Relaxed structures: P21/m V2O5(001) on Pbcm TlF(001)

3 cells of V2O5(001) on 2 of TlF(001), with [100] along [100]; the film is strained by +0.6% and −3.2% in the plane and +1.2% along its normal. The learned potential PET-MAD placed the film on the substrate, for up to three pairs of terminations. DFT then relaxed up to 6 Å on each side of the interface, with the rest of the substrate held and the rest of the film rigid, and the same atoms of each slab alone.

The interface (32 F, 90 O, 32 Tl and 36 V atoms), relaxed in r2SCAN+rVV10:
190
Lattice="0 6.0459 0 -10.7111 0 0 0 0 56" pbc="T T F"
Tl -5.361 1.529 7.272
Tl -0.005 1.529 7.272
Tl -8.043 4.522 7.283
Tl -2.687 4.522 7.283
F -7.785 2.143 7.395
F -2.43 2.143 7.395
F -10.469 3.913 7.396
F -5.113 3.913 7.396
Tl -8.113 1.449 9.843
Tl -2.757 1.449 9.843
F -5.64 2.135 9.782
F -0.284 2.135 9.782
F -8.322 3.912 9.789
F -2.966 3.912 9.789
Tl -5.441 4.594 9.85
Tl -0.085 4.594 9.85
Tl -10.641 1.437 12.401
Tl -5.286 1.437 12.401
F -7.696 2.188 12.401
F -2.341 2.188 12.401
F -10.374 3.858 12.401
F -5.018 3.858 12.401
Tl -7.963 4.609 12.401
Tl -2.608 4.609 12.401
Tl -8.103 1.437 14.923
Tl -2.748 1.437 14.923
F -5.693 2.188 14.923
F -0.337 2.188 14.923
F -8.37 3.858 14.923
F -3.015 3.858 14.923
Tl -5.425 4.609 14.923
Tl -0.07 4.609 14.923
Tl -10.641 1.437 17.445
Tl -5.286 1.437 17.445
F -7.696 2.188 17.445
F -2.341 2.188 17.445
F -10.374 3.858 17.445
F -5.018 3.858 17.445
Tl -7.963 4.609 17.445
Tl -2.608 4.609 17.445
Tl -8.103 1.437 19.967
Tl -2.748 1.437 19.967
F -5.693 2.188 19.967
F -0.337 2.188 19.967
F -8.37 3.858 19.967
F -3.015 3.858 19.967
Tl -5.425 4.609 19.967
Tl -0.07 4.609 19.967
Tl -10.608 1.478 22.529
Tl -5.306 1.458 22.517
F -2.338 2.233 22.477
F -10.406 3.911 22.53
F -4.997 3.889 22.489
Tl -7.951 4.615 22.523
Tl -2.588 4.633 22.456
F -7.733 2.158 22.597
F -2.901 3.943 24.773
F -5.541 2.207 24.859
F -0.256 2.213 24.874
F -8.266 4.016 24.931
Tl -2.684 1.561 25.063
Tl -5.333 4.582 25.068
Tl -0.014 4.587 25.107
Tl -8.01 1.651 25.259
O -9.891 3.211 27.48
O -6.36 3.217 27.477
O -2.758 3.197 27.483
O -9.908 5.492 28.867
O -6.338 5.494 28.867
O -2.766 5.494 28.865
V -9.904 3.648 28.992
V -2.766 3.646 28.988
V -6.341 3.651 28.989
O -8.123 3.654 29.575
O -4.553 3.654 29.56
O -0.981 3.654 29.565
O -9.907 1.86 29.827
O -6.338 1.862 29.826
O -2.768 1.862 29.83
V -9.908 0.323 30.358
V -6.338 0.325 30.358
V -2.767 0.322 30.355
O -8.123 0.028 30.8
O -4.553 0.027 30.799
O -0.982 0.027 30.8
O -9.908 4.32 31.206
O -6.337 4.32 31.204
O -2.768 4.32 31.202
V -8.123 4.023 31.67
V -4.553 4.024 31.667
V -0.983 4.024 31.668
O -8.123 2.484 32.191
O -4.552 2.484 32.188
O -0.983 2.484 32.189
O -6.338 0.696 32.45
O -9.909 0.695 32.451
O -2.768 0.695 32.451
V -8.123 0.709 33.043
V -4.552 0.71 33.043
V -0.983 0.709 33.043
O -8.122 4.906 33.137
O -4.552 4.906 33.134
O -0.984 4.906 33.135
O -9.909 3.204 34.523
O -6.339 3.204 34.523
O -2.768 3.204 34.523
O -8.124 1.095 34.556
O -4.553 1.095 34.556
O -0.983 1.095 34.556
O -9.909 5.438 35.941
O -6.339 5.438 35.941
O -2.768 5.438 35.941
V -9.909 3.591 36.05
V -6.339 3.591 36.05
V -2.768 3.591 36.05
O -8.124 3.603 36.64
O -4.553 3.603 36.64
O -0.983 3.603 36.64
O -9.908 1.819 36.892
O -6.338 1.819 36.892
O -2.767 1.819 36.892
V -9.908 0.273 37.418
V -6.337 0.273 37.418
V -2.767 0.273 37.418
O -8.123 6.026 37.878
O -4.553 6.026 37.878
O -0.982 6.026 37.878
O -9.909 4.283 38.278
O -6.338 4.283 38.278
O -2.768 4.283 38.278
V -8.123 3.991 38.738
V -4.553 3.991 38.738
V -0.982 3.991 38.738
O -8.124 2.445 39.265
O -4.553 2.445 39.265
O -0.983 2.445 39.265
O -9.909 0.662 39.516
O -6.338 0.662 39.516
O -2.768 0.662 39.516
V -8.124 0.673 40.105
V -4.553 0.673 40.105
V -0.983 0.673 40.105
O -8.124 4.871 40.215
O -4.553 4.871 40.215
O -0.983 4.871 40.215
O -8.124 1.059 41.633
O -4.553 1.059 41.633
O -0.983 1.059 41.633
O -9.909 3.168 41.6
O -6.339 3.168 41.6
O -2.768 3.168 41.6
O -9.909 5.402 43.019
O -6.339 5.402 43.019
O -2.768 5.402 43.019
V -9.905 3.559 43.113
V -6.335 3.559 43.113
V -2.765 3.559 43.113
O -8.129 3.562 43.69
O -4.559 3.562 43.69
O -0.988 3.562 43.69
O -9.917 1.776 43.981
O -6.346 1.776 43.981
O -2.776 1.776 43.981
V -9.915 0.238 44.491
V -6.344 0.238 44.491
V -2.774 0.238 44.491
O -8.129 5.994 44.94
O -4.558 5.994 44.94
O -0.988 5.994 44.94
O -9.917 4.232 45.365
O -6.347 4.232 45.365
O -2.776 4.232 45.365
V -8.136 3.956 45.828
V -4.566 3.956 45.828
V -0.996 3.956 45.828
O -8.136 2.416 46.342
O -4.565 2.416 46.342
O -0.995 2.416 46.342
O -9.909 0.624 46.606
O -6.339 0.624 46.606
O -2.768 0.624 46.606
V -8.1 0.638 47.197
V -4.53 0.638 47.197
V -0.96 0.638 47.197
O -8.133 4.822 47.3
O -4.562 4.822 47.3
O -0.992 4.822 47.3
O -8.091 1.06 48.693
O -4.521 1.06 48.693
O -0.951 1.06 48.693

The strained slab of P21/m V2O5(001) alone (90 O and 36 V atoms), relaxed in r2SCAN+rVV10:
126
Lattice="0 6.0459 0 -10.7111 0 0 0 0 34.56" pbc="T T F"
O -9.885 3.22 6.682
O -6.314 3.22 6.682
O -2.744 3.22 6.682
O -9.885 5.5 8.081
O -6.314 5.501 8.081
O -2.744 5.501 8.081
V -9.884 3.643 8.18
V -6.314 3.643 8.18
V -2.744 3.644 8.18
O -8.099 3.657 8.773
O -4.529 3.657 8.773
O -0.958 3.657 8.772
O -9.884 1.868 9.035
O -6.314 1.868 9.035
O -2.743 1.868 9.034
V -9.885 0.326 9.556
V -6.315 0.326 9.556
V -2.744 0.326 9.556
O -8.1 0.035 10.013
O -4.53 0.035 10.013
O -0.959 0.035 10.013
O -9.884 4.33 10.421
O -6.313 4.33 10.421
O -2.743 4.33 10.421
V -8.098 4.03 10.874
V -4.527 4.03 10.875
V -0.957 4.03 10.874
O -8.098 2.492 11.396
O -4.528 2.492 11.397
O -0.957 2.492 11.397
O -9.886 0.704 11.662
O -6.316 0.704 11.662
O -2.745 0.704 11.662
V -8.112 0.711 12.249
V -4.542 0.711 12.249
V -0.971 0.711 12.249
O -8.099 4.912 12.347
O -4.528 4.912 12.347
O -0.958 4.912 12.347
O -9.898 3.208 13.729
O -6.328 3.208 13.729
O -2.757 3.208 13.729
O -8.113 1.099 13.762
O -4.542 1.099 13.762
O -0.972 1.099 13.762
O -9.898 5.442 15.147
O -6.328 5.442 15.147
O -2.757 5.442 15.147
V -9.898 3.595 15.256
V -6.328 3.595 15.256
V -2.757 3.595 15.256
O -8.113 3.607 15.846
O -4.542 3.607 15.846
O -0.972 3.607 15.846
O -9.897 1.823 16.098
O -6.327 1.823 16.098
O -2.756 1.823 16.098
V -9.897 0.277 16.624
V -6.326 0.277 16.624
V -2.756 0.277 16.624
O -8.112 6.03 17.084
O -4.542 6.03 17.084
O -0.971 6.03 17.084
O -9.898 4.287 17.484
O -6.327 4.287 17.484
O -2.757 4.287 17.484
V -8.112 3.995 17.944
V -4.542 3.995 17.944
V -0.972 3.995 17.944
O -8.113 2.449 18.471
O -4.542 2.449 18.471
O -0.972 2.449 18.471
O -9.898 0.666 18.722
O -6.327 0.666 18.722
O -2.757 0.666 18.722
V -8.113 0.677 19.311
V -4.542 0.677 19.311
V -0.972 0.677 19.311
O -8.113 4.875 19.421
O -4.542 4.875 19.421
O -0.972 4.875 19.421
O -8.113 1.063 20.839
O -4.542 1.063 20.839
O -0.972 1.063 20.839
O -9.898 3.172 20.806
O -6.328 3.172 20.806
O -2.757 3.172 20.806
O -9.898 5.407 22.225
O -6.328 5.407 22.225
O -2.757 5.407 22.225
V -9.894 3.563 22.319
V -6.324 3.563 22.319
V -2.754 3.563 22.319
O -8.118 3.567 22.896
O -4.548 3.567 22.896
O -0.977 3.567 22.896
O -9.906 1.78 23.187
O -6.335 1.78 23.187
O -2.765 1.78 23.187
V -9.904 0.242 23.697
V -6.333 0.242 23.697
V -2.763 0.242 23.697
O -8.118 5.998 24.146
O -4.547 5.998 24.146
O -0.977 5.998 24.146
O -9.906 4.236 24.571
O -6.336 4.236 24.571
O -2.765 4.236 24.571
V -8.125 3.96 25.034
V -4.555 3.96 25.034
V -0.985 3.96 25.034
O -8.125 2.42 25.547
O -4.554 2.42 25.547
O -0.984 2.42 25.547
O -9.898 0.628 25.812
O -6.328 0.628 25.812
O -2.757 0.628 25.812
V -8.089 0.642 26.402
V -4.519 0.642 26.402
V -0.949 0.642 26.402
O -8.122 4.826 26.506
O -4.551 4.826 26.506
O -0.981 4.826 26.506
O -8.08 1.064 27.899
O -4.51 1.064 27.899
O -0.94 1.064 27.899
